Relaxed surfaces of InSiTe3 (R-3)

Miller indices refer to the conventional cell with roughly a = 7.1 Å, c = 21.3 Å. A slab's termination, or an adsorbate's site, needn't be the most stable one. Unless it was free, the lattice is the bulk crystal's, which may come from another functional.

A (0001) slab (4 In, 4 Si and 12 Te atoms), relaxed in r2SCAN+rVV10:
20
Lattice="7.0762 0 0 -3.5381 6.1281 0 0 0 25.3417" pbc="T T F"
Te 2.394 0 7.173
Te -1.197 2.073 7.173
Te 2.341 4.055 7.173
Si 0 0 7.92
In 3.538 2.043 9.055
In 0 4.085 9.057
Si 0 0 10.231
Te 1.201 2.083 10.954
Te -2.334 4.047 10.954
Te 1.134 6.127 10.954
Te 2.334 0.039 14.387
Te 5.875 2.002 14.387
Te 2.405 4.087 14.387
Si 0 4.085 15.111
In 0 0 16.285
In 3.538 2.043 16.286
Si 0 4.085 17.422
Te 4.735 0.03 18.169
Te 1.197 2.012 18.169
Te 4.682 4.086 18.169

A (10-17) slab (8 In, 8 Si and 24 Te atoms), relaxed in r2SCAN+rVV10:
40
Lattice="7.0762 0 0 -3.5381 16.0174 0 0 0 27.8763" pbc="T T F"
Te -2.032 14.751 7.29
Te 4.971 0.928 7.963
Si 0.223 0.357 8.709
Te 1.345 2.597 9.052
In 0.09 14.697 9.148
Te 4.813 4.492 9.937
Te 2.186 13.238 10.373
In 3.59 1.902 10.754
Si 3.469 15.363 10.766
Te 1.188 6.297 10.857
Si 3.584 5.991 11.54
In 0.062 3.628 11.615
Te -1.262 15.138 11.654
Te 4.755 8.188 11.808
Te 5.863 0.975 12.33
Te 1.189 9.923 12.692
Te 2.356 2.767 13.328
In 0.002 7.283 13.468
Si 3.562 4.957 13.609
Te -2.43 11.802 13.63
Te 5.969 4.61 14.246
Si -0.024 11.455 14.267
In 3.536 9.129 14.408
Te 1.182 13.645 14.549
Te 2.349 6.49 15.184
Te -2.325 15.437 15.546
Te -1.217 8.224 16.069
Te 4.8 1.274 16.222
Si -0.046 10.421 16.336
In 3.476 12.784 16.261
Te 2.35 10.115 17.019
Si 0.069 1.049 17.11
In -0.052 14.51 17.122
Te 1.352 3.174 17.504
Te -1.275 11.92 17.939
In 3.448 1.715 18.728
Te 2.193 13.815 18.824
Si 6.853 0.038 19.168
Te -1.433 15.484 19.913
Te 5.57 1.661 20.586

A (0001) slab (6 In, 6 Si and 18 Te atoms), relaxed in r2SCAN+rVV10 with the first 10 atoms held:
30
Lattice="7.0762 0 0 -3.5381 6.1281 0 0 0 32.5595" pbc="T T F"
Te 2.337 0.036 14.388
Te 5.876 2.006 14.388
Te 2.401 4.086 14.388
Si 0 4.085 15.123
In 0 0 16.277
In 3.538 2.043 16.282
Si 0 4.085 17.437
Te 4.738 0.037 18.172
Te 1.201 2.007 18.172
Te 4.675 4.085 18.172
Te 2.394 0 7.173
Te -1.197 2.073 7.173
Te 2.341 4.055 7.173
Si 0 0 7.92
In 3.538 2.043 9.055
In 0 4.085 9.057
Si 0 0 10.231
Te 1.201 2.083 10.954
Te -2.334 4.047 10.954
Te 1.134 6.127 10.954
Te -1.134 2.044 21.605
Te 2.334 4.124 21.605
Te -1.201 6.088 21.605
Si 3.538 2.043 22.329
In 0 0 23.504
In 0 4.085 23.503
Si 3.538 2.043 24.64
Te 1.144 2.043 25.387
Te -2.341 4.116 25.387
Te 1.197 6.098 25.387
